Relaxed structures: R-3m KPrS2(10-14) on P4/nmm Bi2OS2(001)

2 cells of KPrS2(10-14) on 5 of Bi2OS2(001), with [20-2-1] along [120]; the film is strained by +5.0% and +0.8% in the plane and −1.1% along its normal. The learned potential PET-MAD placed the film on the substrate, for up to three pairs of terminations. DFT then relaxed up to 6 Å on each side of the interface, with the rest of the substrate held and the rest of the film rigid, and the same atoms of each slab alone.

The interface (40 Bi, 12 K, 20 O, 12 Pr and 64 S atoms), relaxed in r2SCAN+rVV10:
148
Lattice="3.9508 7.9017 0 -7.9017 3.9508 0 0 0 57.6" pbc="T T F"
S -3.947 1.98 7.226
S 0.004 1.979 7.226
S -3.947 5.93 7.226
S 0.004 5.93 7.226
S -3.947 9.881 7.226
Bi -5.934 3.952 7.57
Bi -1.984 3.952 7.57
Bi 1.967 3.952 7.57
Bi -1.984 7.903 7.57
Bi 1.967 7.903 7.57
S -5.926 3.952 10.055
S -1.975 3.952 10.055
S 1.976 3.952 10.055
S -1.975 7.903 10.055
S 1.976 7.903 10.055
Bi -3.951 1.975 11.39
Bi 0 1.975 11.39
Bi -3.951 5.926 11.39
Bi 0 5.926 11.39
Bi -3.951 9.877 11.39
O 0 0 12.645
O -1.975 1.975 12.645
O -3.951 3.951 12.645
O 0 3.951 12.645
O -5.926 5.926 12.645
O -1.975 5.926 12.645
O 1.975 5.926 12.645
O -3.951 7.902 12.645
O 0 7.902 12.645
O -1.975 9.877 12.645
Bi -5.926 3.951 13.9
Bi -1.975 3.951 13.9
Bi 1.975 3.951 13.9
Bi -1.975 7.902 13.9
Bi 1.975 7.902 13.9
S -3.951 1.975 15.251
S 0 1.975 15.251
S -3.951 5.926 15.251
S 0 5.926 15.251
S -3.951 9.877 15.251
Bi -3.951 1.975 17.755
Bi 0 1.975 17.755
Bi -3.951 5.926 17.755
Bi 0 5.926 17.755
Bi -3.951 9.877 17.755
S -5.926 3.951 18.116
S -1.975 3.951 18.116
S 1.975 3.951 18.116
S -1.975 7.902 18.116
S 1.975 7.902 18.116
S -3.951 1.975 21.094
S 0 1.975 21.094
S -3.951 5.926 21.094
S 0 5.926 21.094
S -3.951 9.877 21.094
Bi -5.926 3.951 21.455
Bi -1.975 3.951 21.455
Bi 1.975 3.951 21.455
Bi -1.975 7.902 21.455
Bi 1.975 7.902 21.455
S -5.926 3.951 23.959
S -1.975 3.951 23.959
S 1.975 3.951 23.959
S -1.975 7.902 23.959
S 1.975 7.902 23.959
Bi -3.951 1.975 25.31
Bi 0 1.975 25.31
Bi -3.951 5.926 25.31
Bi 0 5.926 25.31
Bi -3.951 9.877 25.31
O 0 0 26.565
O -1.975 1.975 26.565
O -3.951 3.951 26.565
O 0 3.951 26.565
O -5.926 5.926 26.565
O -1.975 5.926 26.565
O 1.975 5.926 26.565
O -3.951 7.902 26.565
O 0 7.902 26.565
O -1.975 9.877 26.565
Bi -5.926 3.951 27.82
Bi -1.975 3.951 27.82
Bi 1.975 3.951 27.82
Bi -1.975 7.902 27.82
Bi 1.975 7.902 27.82
S 0.036 2.01 29.136
S -0.029 9.858 29.146
S -3.992 5.944 29.18
S -0.006 5.92 29.173
S -3.915 9.84 29.213
Bi -0.012 1.999 31.595
Bi 0.034 9.829 31.613
Bi -4.009 5.892 31.671
Bi 0.006 5.957 31.664
S 2.007 7.929 31.736
S -2.068 3.94 31.829
Bi -3.891 9.868 31.769
S -5.962 3.961 32.036
S -2.032 7.824 32.092
S 1.904 4.029 32.159
S 0.601 7.608 35.032
S -3.412 9.66 34.982
K -0.275 0.943 35.105
K -4.205 3.081 35.089
Pr 1.741 4.956 35.22
Pr -2.147 7.051 35.222
S -1.079 4.269 35.29
S -4.969 6.194 35.271
S 1.706 4.844 38.012
S -2.248 6.868 38.015
Pr -1.147 4.118 38.11
Pr -5.085 6.087 38.108
K 0.843 8.083 38.129
K -3.126 10.072 38.123
S -0.025 1.413 38.257
S -3.978 3.383 38.261
S -1.162 4.055 40.989
S -5.113 6.031 40.989
Pr -0.061 1.343 41.127
Pr -4.012 3.318 41.127
K 1.913 5.295 41.127
K -2.038 7.27 41.127
S 1.038 8.51 41.267
S -2.913 10.485 41.267
S -0.096 1.248 43.99
S -4.047 3.224 43.99
K -0.972 4.463 44.128
K -4.923 6.439 44.128
Pr 1.004 8.412 44.128
Pr -2.946 10.388 44.128
S 2.104 5.702 44.268
S -1.847 7.678 44.268
S 0.943 8.312 47.031
S -3.008 10.288 47.031
K 0.063 1.608 47.157
K -3.887 3.583 47.157
Pr 2.058 5.597 47.173
Pr -1.893 7.572 47.173
S -0.808 4.805 47.251
S -4.759 6.781 47.251
Pr -0.903 4.614 50.027
S 1.964 5.415 50.019
Pr -4.854 6.589 50.027
S -1.987 7.39 50.019
K 1.13 8.679 50.227
K -2.821 10.654 50.227
S 0.274 2.025 50.283
S -3.677 4.001 50.283

The strained slab of R-3m KPrS2(10-14) alone (12 K, 12 Pr and 24 S atoms), relaxed in r2SCAN+rVV10:
48
Lattice="3.9508 7.9017 0 -7.9017 3.9508 0 0 0 28.8" pbc="T T F"
K -0.246 0.989 6.787
K -4.194 2.967 6.787
S 0.601 7.62 6.781
S -3.351 9.596 6.782
S -1.083 4.253 7.03
S -5.033 6.228 7.03
Pr 1.777 5.036 7.065
Pr -2.173 7.013 7.065
S 1.678 4.838 9.798
S -2.272 6.814 9.798
Pr -1.181 4.055 9.865
Pr -5.131 6.029 9.865
K 0.826 8.066 9.888
K -3.132 10.043 9.89
S -0.055 1.371 10.011
S -4.006 3.346 10.011
S -1.213 3.974 12.758
S -5.163 5.949 12.758
Pr -0.112 1.261 12.896
Pr -4.063 3.237 12.896
K 1.862 5.213 12.896
K -2.089 7.189 12.896
S 0.987 8.428 13.036
S -2.964 10.404 13.036
S -0.147 1.167 15.759
S -4.098 3.142 15.759
K -1.023 4.382 15.897
K -4.974 6.357 15.897
Pr 0.954 8.331 15.897
Pr -2.997 10.306 15.897
S 2.053 5.621 16.037
S -1.898 7.596 16.037
S 0.892 8.231 18.8
S -3.059 10.206 18.8
K 0.013 1.526 18.926
K -3.938 3.502 18.926
Pr 2.007 5.516 18.942
Pr -1.944 7.491 18.942
S -0.859 4.724 19.02
S -4.809 6.699 19.02
Pr -0.954 4.532 21.796
S 1.913 5.333 21.788
Pr -4.905 6.508 21.796
S -2.037 7.309 21.788
K 1.08 8.597 21.997
K -2.871 10.573 21.997
S 0.223 1.944 22.052
S -3.728 3.92 22.052
